Relaxed structures from a DFT study of interstitial H near the interface of amorphous HfO2 on amorphous InGaZnO4

They can include metastable forms and reference structures, such as a clean host or a free molecule. Learned potentials proposed many of the starting structures, and made any amorphous part.

A periodic cell (Ga20HHf40In20O160Zn20, net moment 1 μB), relaxed in r2SCAN:
261
Lattice="11 0 0 0 11 0 0 0 26.3517" pbc="T T T"
O 7.871 1.065 0.049
O 6.06 8.414 0.09
In 1.74 9.329 0.209
O 5.186 0.103 0.447
O 4.39 5.727 0.43
Ga 0.888 4.364 0.699
O 3.449 8.282 0.666
In 9.539 2.189 0.871
O 10.391 5.617 0.876
Zn 5.257 2.039 0.988
O 0.234 7.98 1.101
O 7.627 9.795 1.523
Zn 6.999 7.545 1.588
O 7.204 5.464 1.673
In 4.847 9.592 1.812
In 9.708 9.605 1.831
O 0.762 10.317 1.82
In 1.898 1.066 1.889
O 0.769 2.869 1.964
O 1.858 5.39 1.974
Zn 7.29 0.623 2.061
O 3.675 2.174 2.175
Ga 9.014 5.539 2.227
In 3.657 6.62 2.208
O 8.812 7.488 2.283
O 6.631 2.446 2.373
Ga 0.67 6.795 2.46
O 9.284 0.858 2.599
O 9.233 3.684 2.631
O 5.378 7.776 2.778
O 3.21 10.47 2.829
Zn 2.959 3.793 2.875
Zn 6.201 4.25 2.85
O 1.997 7.851 3.135
O 4.525 4.892 3.44
O 5.853 10.887 3.373
Ga 1.605 9.646 3.549
O 10.475 5.958 3.63
Zn 4.243 0.97 3.703
In 0.12 3.871 3.768
Zn 8.14 2.51 3.854
O 10.357 9.329 3.899
O 1.233 0.657 4.069
O 7.695 6.031 4.526
In 9.145 7.649 4.489
In 10.197 0.417 4.56
O 2.009 4.013 4.573
In 5.812 7.233 4.751
Ga 6.847 10.423 4.819
O 3.689 6.812 4.926
O 7.317 8.7 4.986
O 6.817 3.325 5.088
O 8.17 0.736 5.187
O 10.208 2.658 5.169
O 3.75 1.777 5.38
O 2.036 9.463 5.418
In 3.69 4.786 5.526
Ga 7.301 4.884 5.909
Ga 2.959 8.017 6.048
In 2.027 0.665 6.064
Zn 5.431 2.225 6.072
O 5.973 0.136 6.299
O 5.669 5.673 6.323
O 9.947 7.565 6.45
O 10.955 10.802 6.477
O 4.718 8.513 6.664
Zn 0.397 8.866 6.743
Ga 10.677 3.042 6.907
Ga 7.741 1.031 7.046
O 0.17 4.751 7.359
O 1.826 7.438 7.368
Ga 4.864 10.187 7.423
O 8.314 5.127 7.484
Ga 9.95 6.105 7.509
O 1.02 1.936 7.611
O 3.37 4.549 7.583
O 9.191 2.236 7.738
O 6.469 2.279 7.714
Zn 5.263 6.969 7.711
O 3.134 10.765 7.694
O 8.458 10.62 8.006
Zn 1.819 5.628 8.087
H 7.65 6.691 8.179
In 10.391 0.42 8.433
O 7.06 7.342 8.609
O 0.592 9.551 8.813
In 7.811 3.497 8.926
O 5.73 10.417 9.009
Zn 2.017 2.27 9.185
Ga 2.374 10.017 9.231
Ga 4.212 4.522 9.3
O 4.505 6.46 9.343
O 10.273 6.685 9.29
In 7.559 9.298 9.287
Zn 5.5 1.397 9.426
O 3.928 2.67 9.565
O 6.101 4.509 10.012
Ga 10.903 8.342 10.047
O 3.61 8.904 10
O 2.389 5.392 10.11
O 2.141 0.462 10.298
O 7.151 2.005 10.289
O 10.06 0.926 10.405
O 9.069 3.965 10.558
Ga 3.11 7.148 10.587
O 9.262 9.009 10.577
In 6.277 6.583 10.656
Ga 9.659 5.692 10.75
O 1.324 2.746 10.959
O 6.442 8.732 11.02
O 1.369 7.901 11.089
Ga 4.886 9.831 11.095
O 5.064 0.653 11.292
In 8.264 0.654 11.363
Zn 0.618 0.602 11.553
In 3.387 1.818 11.582
Ga 1.695 4.401 11.639
O 8.196 6.445 11.562
Zn 6.718 3.325 11.722
O 0.007 5.233 11.907
O 4.492 6.751 11.933
O 3.492 3.909 12.131
In 9.857 3.22 12.428
In 8.614 8.44 12.553
O 0.238 9.937 12.557
O 4.233 9.419 12.788
O 7.913 2.163 12.895
Ga 4.423 5.217 12.921
Ga 1.039 8.328 12.978
O 8.046 10.481 13.027
O 6.169 4.543 13.135
O 10.77 1.551 13.195
O 2.641 1.003 13.335
O 10.382 7.477 13.385
O 2.005 6.692 13.455
Zn 5.511 8.26 13.506
O 1.177 3.911 13.587
Zn 7.769 5.772 13.708
O 7.207 7.595 13.786
O 9.385 4.591 13.973
Zn 10.257 10.723 13.955
Hf 0.222 5.711 14.13
Zn 3.278 10.316 14.163
Hf 1.421 2.115 14.463
Hf 7.411 0.964 14.627
O 4.245 5.504 14.745
O 1.844 8.861 14.734
O 5.646 2.257 15.062
Hf 2.979 7.136 15.275
O 4.706 8.211 15.326
Hf 5.673 4.232 15.406
O 8.96 10.881 15.392
O 0.662 0.318 15.515
O 8.418 2.355 15.72
O 7.346 5.199 15.663
O 6.079 10.828 15.718
O 2.87 2.616 15.841
O 1.64 5.651 15.831
O 0.078 2.8 15.92
O 10.19 6.01 15.908
O 3.345 10.729 16.064
Hf 9.187 4.262 16.195
Hf 4.513 1.266 16.52
Hf 9.995 1.161 16.573
Hf 1.297 9.74 16.715
Hf 5.833 9.044 16.781
O 7.511 8.055 16.913
O 2.391 7.857 17.134
O 10.795 8.262 17.121
O 5.382 4.281 17.335
Hf 0.588 6.413 17.444
Hf 1.76 3.359 17.473
O 10.879 4.34 17.65
O 10.475 10.607 17.818
O 5.084 7.408 17.909
O 5.844 1.472 18.027
O 8.302 4.62 17.957
Hf 6.742 6.111 18.148
Hf 9.034 8.76 18.13
O 9.326 1.989 18.297
O 3.464 2.285 18.258
O 2.241 10.267 18.349
O 2.108 5.15 18.549
O 5.095 9.926 18.522
O 7.95 10.407 18.549
O 1.021 1.979 18.643
Hf 3.537 8.503 19.01
Hf 5.211 3.216 19.148
O 8.114 7.189 19.189
Hf 9.822 3.789 19.304
O 10.584 6.133 19.314
Hf 9.664 0.428 19.638
Hf 6.305 0.255 19.742
Hf 2.553 0.847 19.674
O 5.84 5.294 19.696
O 1.659 7.777 19.682
O 9.974 8.938 19.966
O 6.839 2.506 20.152
O 4.554 1.279 20.363
Hf 1.384 5.772 20.371
O 8.632 4.79 20.541
O 0.508 0.177 20.603
O 2.993 9.93 20.607
O 0.424 4.038 20.712
O 4.26 7.599 20.652
O 9.684 2.212 20.759
O 4.157 3.837 20.782
O 8.103 0.179 20.914
Hf 9.259 6.705 20.909
Hf 0.79 9.129 21.034
O 2.267 2.003 21.37
O 5.98 9.93 21.435
Hf 4.674 5.725 21.585
Hf 7.526 3.544 21.726
O 0.163 7.031 21.744
O 7.896 7.839 21.845
Hf 0.378 2.243 21.863
O 2.549 5.937 21.981
Hf 4.179 9.23 22.247
Hf 4.12 2.34 22.311
O 6.517 5.212 22.276
Hf 7.896 9.788 22.386
O 2.079 8.694 22.594
O 10.07 9.562 22.555
O 4.025 0.229 22.826
O 6.153 2.424 22.862
O 8.966 5.671 22.86
O 5.092 7.396 23.084
O 4.156 4.298 23.203
O 8.699 2.918 23.254
O 0.612 0.823 23.438
Hf 1.532 6.97 23.448
O 0.402 3.408 23.504
Hf 7.252 6.736 23.55
O 8.516 0.13 24
O 7.265 8.77 24.108
O 3.261 2.127 24.279
Hf 9.694 4.432 24.337
Hf 10.397 10.431 24.36
O 6.121 0.311 24.546
O 3.954 9.273 24.503
Hf 7.3 2.006 24.573
O 0.096 6.032 24.597
O 2.955 6.348 24.695
Hf 4.122 0.251 24.855
O 5.893 5.843 24.871
O 0.609 8.639 24.868
Hf 1.204 2.076 24.989
Hf 4.018 4.36 25.171
O 8.483 6.353 25.265
Hf 4.583 7.427 25.313
O 8.252 3.608 25.619
O 5.58 3.065 25.709
Hf 7.267 10.037 25.779
O 10.787 0.827 25.9
O 10.756 3.365 25.908
Hf 10.155 7.287 25.864
O 9.303 9.268 25.899
O 2.272 3.701 25.994
O 2.379 0.401 26.092
Zn 6.894 4.874 26.221

A periodic cell (Ga20HHf40In20O160Zn20, net moment 1 μB), relaxed in r2SCAN:
261
Lattice="11 0 0 0 11 0 0 0 26.3517" pbc="T T T"
O 7.91 1.059 0.054
O 6.059 8.407 0.117
In 1.73 9.341 0.233
O 4.417 5.71 0.401
O 5.209 0.108 0.459
O 3.453 8.289 0.636
Ga 0.886 4.333 0.702
In 9.588 2.141 0.895
O 10.404 5.597 0.852
Zn 5.242 2.043 0.989
O 0.213 7.966 1.133
O 7.646 9.783 1.537
Zn 6.973 7.486 1.588
O 7.185 5.422 1.674
In 4.857 9.585 1.798
In 1.905 1.069 1.912
O 0.716 2.825 1.947
In 9.713 9.563 1.861
O 0.77 10.3 1.87
Zn 7.296 0.613 2.049
O 1.87 5.363 1.972
In 3.655 6.63 2.11
O 3.673 2.214 2.206
Ga 9.014 5.496 2.151
O 8.774 7.428 2.316
O 6.616 2.41 2.367
Ga 0.701 6.779 2.476
O 9.228 3.674 2.623
O 9.27 0.868 2.661
O 5.364 7.789 2.819
O 3.238 10.49 2.821
Zn 3.042 3.861 2.922
Zn 6.215 4.192 2.909
O 2.046 7.845 3.103
O 5.854 10.855 3.384
O 4.593 5.025 3.477
O 10.499 5.923 3.624
Ga 1.687 9.638 3.578
Zn 4.249 0.988 3.717
In 0.105 3.815 3.772
Zn 8.18 2.459 3.86
O 10.262 9.279 3.932
O 1.232 0.62 4.099
In 9.191 7.51 4.474
In 10.194 0.362 4.603
O 1.997 3.955 4.551
O 7.601 6.045 4.617
In 5.598 6.923 4.689
Ga 6.789 10.475 4.858
O 6.791 3.281 5.013
O 3.52 6.702 5.1
O 8.16 0.691 5.246
O 10.174 2.642 5.194
O 7.282 8.693 5.172
O 3.732 1.784 5.399
O 2.064 9.432 5.435
In 3.543 4.686 5.703
Ga 7.242 4.794 5.939
In 2.01 0.639 6.105
Zn 5.422 2.207 6.086
H 7.514 8.63 6.117
Ga 2.942 8.005 6.2
O 5.93 0.103 6.351
O 5.572 5.497 6.389
O 9.818 7.565 6.492
O 10.952 10.756 6.508
O 4.722 8.46 6.722
Zn 0.332 8.826 6.813
Ga 10.612 3.084 6.945
Ga 7.732 1.009 7.108
O 0.041 4.811 7.407
O 8.305 4.917 7.435
O 1.74 7.486 7.481
Ga 4.838 10.132 7.495
O 0.976 1.952 7.613
Ga 9.721 6.13 7.61
O 6.456 2.273 7.712
O 3.145 4.464 7.715
Zn 5.509 6.946 7.731
O 3.107 10.727 7.72
O 9.175 2.19 7.778
O 8.444 10.573 8.026
Zn 1.664 5.666 8.197
In 10.377 0.424 8.459
O 7.165 7.324 8.654
O 0.55 9.579 8.869
In 7.775 3.489 8.957
O 5.722 10.431 9.056
Zn 2.011 2.325 9.167
Ga 4.158 4.542 9.341
O 4.482 6.448 9.282
O 10.252 6.697 9.346
In 7.536 9.23 9.305
Ga 2.341 10.013 9.277
Zn 5.478 1.397 9.457
O 3.927 2.671 9.588
O 3.621 8.919 10.004
O 6.071 4.493 10.056
Ga 10.872 8.365 10.102
O 2.374 5.429 10.179
O 2.13 0.488 10.303
O 7.147 1.975 10.292
O 10.051 0.957 10.428
O 9.016 3.987 10.596
In 6.317 6.613 10.55
Ga 3.135 7.167 10.582
O 9.244 9.054 10.635
Ga 9.619 5.711 10.799
O 1.326 2.778 10.96
O 1.374 7.937 11.094
O 6.452 8.777 11.112
Ga 4.887 9.853 11.118
O 5.057 0.672 11.341
In 8.266 0.646 11.376
Zn 0.617 0.634 11.564
In 3.373 1.835 11.587
O 8.164 6.454 11.627
Zn 6.72 3.337 11.725
Ga 1.689 4.42 11.685
O 10.977 5.231 11.935
O 4.539 6.758 11.905
O 3.497 3.92 12.151
In 9.834 3.234 12.448
In 8.563 8.453 12.584
O 0.26 9.97 12.572
O 4.182 9.403 12.784
O 7.905 2.172 12.899
Ga 4.457 5.231 12.9
Ga 1.04 8.349 12.979
O 8.05 10.508 13.055
O 10.764 1.575 13.212
O 6.182 4.535 13.172
O 2.635 1.019 13.344
O 10.375 7.503 13.385
O 1.996 6.705 13.452
Zn 5.486 8.234 13.462
O 1.178 3.934 13.605
Zn 7.749 5.798 13.724
O 7.19 7.624 13.861
O 9.371 4.607 13.999
Zn 10.254 10.733 13.961
Hf 0.206 5.738 14.136
Zn 3.271 10.326 14.163
Hf 1.421 2.132 14.469
Hf 7.413 0.977 14.635
O 4.245 5.519 14.729
O 1.835 8.868 14.747
O 5.649 2.265 15.07
Hf 2.978 7.142 15.266
O 4.698 8.222 15.313
Hf 5.665 4.244 15.401
O 8.962 10.888 15.406
O 0.667 0.329 15.525
O 8.426 2.366 15.726
O 7.333 5.221 15.704
O 6.081 10.839 15.726
O 2.875 2.624 15.849
O 1.638 5.665 15.831
O 0.084 2.806 15.934
O 10.187 6.028 15.922
O 3.347 10.737 16.065
Hf 9.188 4.273 16.201
Hf 4.519 1.27 16.523
Hf 10 1.167 16.577
Hf 1.306 9.748 16.714
Hf 5.835 9.041 16.758
O 7.519 8.064 16.919
O 2.401 7.862 17.137
O 10.804 8.272 17.129
O 5.37 4.278 17.335
Hf 0.599 6.424 17.445
Hf 1.767 3.362 17.478
O 10.89 4.35 17.652
O 10.483 10.614 17.83
O 5.091 7.408 17.897
O 5.856 1.475 18.032
O 8.311 4.616 17.97
Hf 6.755 6.112 18.125
Hf 9.042 8.766 18.131
O 9.333 1.994 18.303
O 3.472 2.28 18.263
O 2.252 10.271 18.353
O 2.122 5.151 18.549
O 5.109 9.925 18.514
O 7.966 10.416 18.563
O 1.027 1.991 18.662
Hf 3.551 8.505 18.997
Hf 5.224 3.22 19.142
O 8.126 7.187 19.182
Hf 9.836 3.794 19.304
O 10.599 6.132 19.318
Hf 9.671 0.438 19.642
Hf 6.317 0.256 19.736
Hf 2.561 0.85 19.676
O 5.85 5.299 19.684
O 1.673 7.777 19.683
O 9.984 8.919 19.974
O 6.85 2.507 20.157
O 4.566 1.277 20.368
Hf 1.4 5.769 20.368
O 8.648 4.794 20.543
O 0.512 0.175 20.61
O 4.277 7.604 20.642
O 3.001 9.931 20.61
O 0.439 4.039 20.721
O 9.69 2.22 20.763
O 4.167 3.837 20.774
O 8.115 0.179 20.927
Hf 9.273 6.711 20.897
Hf 0.804 9.126 21.029
O 2.279 1.999 21.381
O 5.993 9.927 21.436
Hf 4.699 5.725 21.563
Hf 7.555 3.537 21.724
O 0.179 7.028 21.747
O 7.911 7.838 21.85
Hf 0.388 2.247 21.865
O 2.571 5.939 21.975
Hf 4.192 9.232 22.236
Hf 4.139 2.338 22.302
O 6.535 5.207 22.268
Hf 7.903 9.785 22.39
O 2.089 8.696 22.599
O 10.078 9.549 22.565
O 4.042 0.235 22.829
O 6.178 2.425 22.873
O 8.982 5.658 22.859
O 5.098 7.391 23.072
O 8.738 2.896 23.246
O 4.17 4.293 23.19
O 0.619 0.816 23.444
Hf 1.551 6.963 23.434
O 0.429 3.403 23.51
Hf 7.278 6.723 23.546
O 8.529 0.121 24.009
O 7.257 8.765 24.118
O 3.277 2.131 24.285
Hf 9.707 4.427 24.335
Hf 10.412 10.418 24.361
O 3.989 9.277 24.489
O 6.14 0.312 24.561
Hf 7.336 1.999 24.566
O 0.12 6.024 24.589
O 2.975 6.344 24.692
Hf 4.143 0.252 24.854
O 5.918 5.847 24.859
O 0.629 8.637 24.883
Hf 1.216 2.062 24.989
Hf 4.007 4.346 25.149
O 8.511 6.373 25.256
Hf 4.61 7.427 25.266
O 8.238 3.627 25.585
O 5.576 3.073 25.72
Hf 10.18 7.282 25.849
Hf 7.287 10.027 25.785
O 10.824 0.792 25.919
O 10.751 3.336 25.901
O 9.315 9.258 25.903
O 2.27 3.692 25.996
O 2.408 0.397 26.114
Zn 6.829 4.814 26.231

A periodic cell (Ga20HHf40In20O160Zn20, net moment 1 μB), relaxed in r2SCAN:
261
Lattice="11 0 0 0 11 0 0 0 26.3517" pbc="T T T"
O 7.873 1.04 0.043
O 6.051 8.394 0.093
In 1.742 9.311 0.222
O 5.196 0.078 0.447
O 4.386 5.706 0.428
Ga 0.891 4.341 0.714
O 3.448 8.258 0.673
In 9.527 2.165 0.863
O 10.398 5.589 0.863
Zn 5.255 2.015 0.985
O 0.22 7.971 1.117
Zn 6.95 7.435 1.537
O 7.632 9.78 1.526
O 7.17 5.383 1.673
In 4.869 9.558 1.809
In 9.714 9.612 1.812
O 0.773 10.296 1.85
In 1.902 1.055 1.886
O 0.79 2.862 1.99
O 1.846 5.384 1.989
Zn 7.286 0.593 2.069
O 3.68 2.161 2.182
Ga 8.997 5.482 2.155
In 3.656 6.588 2.21
O 8.775 7.424 2.188
O 6.643 2.408 2.35
Ga 0.672 6.793 2.475
O 9.287 0.85 2.613
O 9.243 3.661 2.62
O 5.383 7.741 2.784
O 3.236 10.466 2.811
Zn 2.94 3.764 2.905
Zn 6.183 4.184 2.911
O 2.002 7.846 3.143
O 5.86 10.843 3.39
O 4.503 4.87 3.456
O 10.453 5.971 3.636
Ga 1.676 9.645 3.559
Zn 4.264 0.955 3.699
In 0.098 3.862 3.785
Zn 8.164 2.459 3.85
O 10.267 9.286 3.906
O 1.23 0.624 4.084
In 9.072 7.599 4.348
O 7.661 6 4.53
In 10.195 0.379 4.575
O 1.979 4.001 4.593
In 5.781 7.193 4.767
Ga 6.844 10.378 4.84
O 3.675 6.798 4.932
O 6.772 3.282 5.009
O 7.318 8.649 5.048
O 8.17 0.685 5.211
O 10.166 2.649 5.178
O 3.747 1.775 5.365
O 2.096 9.469 5.423
In 3.655 4.778 5.557
Ga 7.252 4.812 5.883
In 2.032 0.689 6.078
Zn 5.434 2.175 6.067
Ga 2.99 8.002 6.081
O 5.961 0.087 6.312
O 5.639 5.611 6.33
O 10.962 10.768 6.494
O 9.707 7.628 6.596
O 4.731 8.466 6.715
Zn 0.491 8.908 6.803
Ga 10.6 3.08 6.924
H 8.958 8.188 6.882
Ga 7.73 0.964 7.076
O 1.722 7.423 7.283
O 0.028 4.828 7.369
O 8.29 4.89 7.413
Ga 4.857 10.148 7.46
O 0.981 1.973 7.594
O 3.254 4.528 7.589
O 6.459 2.234 7.705
Ga 9.685 6.063 7.706
Zn 5.577 6.98 7.734
O 3.124 10.752 7.704
O 9.175 2.171 7.765
O 8.476 10.529 7.992
Zn 1.715 5.63 8.085
In 10.383 0.421 8.45
O 7.246 7.317 8.661
In 7.769 3.456 8.947
O 0.588 9.55 8.851
O 5.729 10.431 9.032
Zn 1.995 2.318 9.166
Ga 4.185 4.554 9.266
O 4.514 6.469 9.259
In 7.53 9.248 9.319
Ga 2.371 10.041 9.264
Zn 5.465 1.398 9.439
O 10.256 6.696 9.366
O 3.911 2.692 9.551
O 6.079 4.49 10.019
O 3.619 8.922 9.999
O 2.383 5.424 10.101
Ga 10.89 8.374 10.123
O 2.116 0.501 10.291
O 7.136 1.966 10.301
O 10.055 0.935 10.419
O 9.03 3.979 10.579
In 6.328 6.603 10.55
Ga 3.147 7.156 10.556
O 9.254 9.046 10.642
Ga 9.618 5.705 10.82
O 1.31 2.788 10.948
O 1.389 7.914 11.099
O 6.442 8.769 11.104
Ga 4.881 9.847 11.124
O 5.025 0.671 11.308
In 8.27 0.637 11.38
Zn 0.616 0.616 11.569
In 3.362 1.855 11.575
Ga 1.692 4.436 11.641
O 8.163 6.445 11.639
Zn 6.719 3.326 11.725
O 10.996 5.24 11.928
O 4.534 6.751 11.885
O 3.479 3.935 12.135
In 9.851 3.221 12.442
In 8.578 8.447 12.599
O 0.262 9.946 12.567
O 4.194 9.404 12.794
O 7.915 2.163 12.898
Ga 4.45 5.235 12.895
Ga 1.051 8.329 12.986
O 8.033 10.495 13.055
O 10.77 1.554 13.205
O 6.17 4.525 13.155
O 2.632 1.016 13.329
O 10.384 7.488 13.39
O 2.005 6.689 13.46
Zn 5.498 8.243 13.481
O 1.171 3.916 13.595
Zn 7.747 5.782 13.72
O 7.194 7.614 13.861
O 9.379 4.596 13.987
Zn 10.276 10.719 13.971
Hf 0.216 5.718 14.141
Zn 3.267 10.327 14.165
Hf 1.425 2.127 14.469
Hf 7.416 0.962 14.636
O 4.248 5.515 14.726
O 1.839 8.857 14.748
O 5.649 2.253 15.068
Hf 2.981 7.132 15.276
O 4.699 8.214 15.323
Hf 5.66 4.231 15.401
O 8.97 10.877 15.401
O 0.669 0.316 15.522
O 8.428 2.352 15.727
O 7.335 5.195 15.682
O 6.085 10.828 15.73
O 2.878 2.621 15.846
O 1.64 5.649 15.838
O 0.085 2.796 15.931
O 10.188 6.011 15.92
O 3.345 10.733 16.065
Hf 9.183 4.261 16.199
Hf 4.519 1.263 16.525
Hf 10.002 1.158 16.581
Hf 1.299 9.735 16.719
Hf 5.834 9.034 16.771
O 7.512 8.044 16.924
O 2.394 7.852 17.142
O 10.798 8.258 17.13
O 5.372 4.271 17.335
Hf 1.762 3.354 17.479
Hf 0.592 6.41 17.451
O 10.881 4.335 17.657
O 10.478 10.601 17.827
O 5.084 7.399 17.907
O 5.848 1.465 18.036
O 8.302 4.609 17.965
Hf 6.744 6.103 18.142
Hf 9.035 8.752 18.134
O 9.325 1.979 18.305
O 3.465 2.275 18.264
O 2.247 10.259 18.353
O 5.099 9.916 18.521
O 2.111 5.141 18.556
O 7.954 10.4 18.558
O 1.022 1.974 18.651
Hf 3.541 8.494 19.007
Hf 5.213 3.211 19.149
O 8.115 7.178 19.193
Hf 9.822 3.78 19.307
O 10.585 6.124 19.321
Hf 9.663 0.419 19.644
Hf 6.305 0.245 19.742
Hf 2.553 0.839 19.677
O 5.839 5.288 19.695
O 1.661 7.767 19.686
O 9.973 8.924 19.974
O 6.84 2.5 20.16
O 4.555 1.267 20.37
Hf 1.385 5.761 20.375
O 8.634 4.781 20.545
O 0.508 0.166 20.609
O 2.991 9.919 20.612
O 0.425 4.028 20.721
O 4.262 7.59 20.653
O 9.685 2.202 20.765
O 4.157 3.826 20.783
O 8.102 0.167 20.922
Hf 9.258 6.695 20.91
Hf 0.792 9.119 21.035
O 2.267 1.991 21.379
O 5.979 9.916 21.44
Hf 4.676 5.715 21.581
Hf 7.53 3.537 21.73
O 0.162 7.018 21.751
Hf 0.378 2.236 21.869
O 7.894 7.823 21.852
O 2.551 5.929 21.985
Hf 4.176 9.216 22.247
Hf 4.122 2.327 22.311
O 6.514 5.201 22.28
Hf 7.892 9.772 22.388
O 2.075 8.684 22.601
O 10.07 9.544 22.562
O 4.023 0.216 22.832
O 6.158 2.412 22.868
O 8.961 5.649 22.868
O 5.086 7.382 23.089
O 4.152 4.282 23.202
O 8.709 2.902 23.253
O 0.61 0.81 23.445
Hf 1.526 6.957 23.448
O 0.406 3.396 23.515
Hf 7.252 6.718 23.561
O 8.518 0.119 23.999
O 7.265 8.756 24.115
O 3.264 2.116 24.288
Hf 9.695 4.42 24.346
Hf 10.399 10.412 24.36
O 6.121 0.293 24.543
O 3.95 9.258 24.51
Hf 7.316 1.977 24.561
O 0.091 6.023 24.599
O 2.948 6.325 24.698
Hf 4.124 0.234 24.857
O 5.892 5.827 24.876
O 0.609 8.625 24.881
Hf 1.203 2.057 24.995
Hf 4.002 4.34 25.166
O 8.483 6.341 25.271
Hf 4.575 7.405 25.306
O 8.254 3.583 25.62
O 5.576 3.056 25.716
Hf 7.263 10.02 25.784
O 10.793 0.799 25.916
O 10.758 3.338 25.92
Hf 10.149 7.274 25.871
O 9.303 9.259 25.9
O 2.269 3.681 26.005
O 2.381 0.384 26.102
Zn 6.831 4.784 26.225
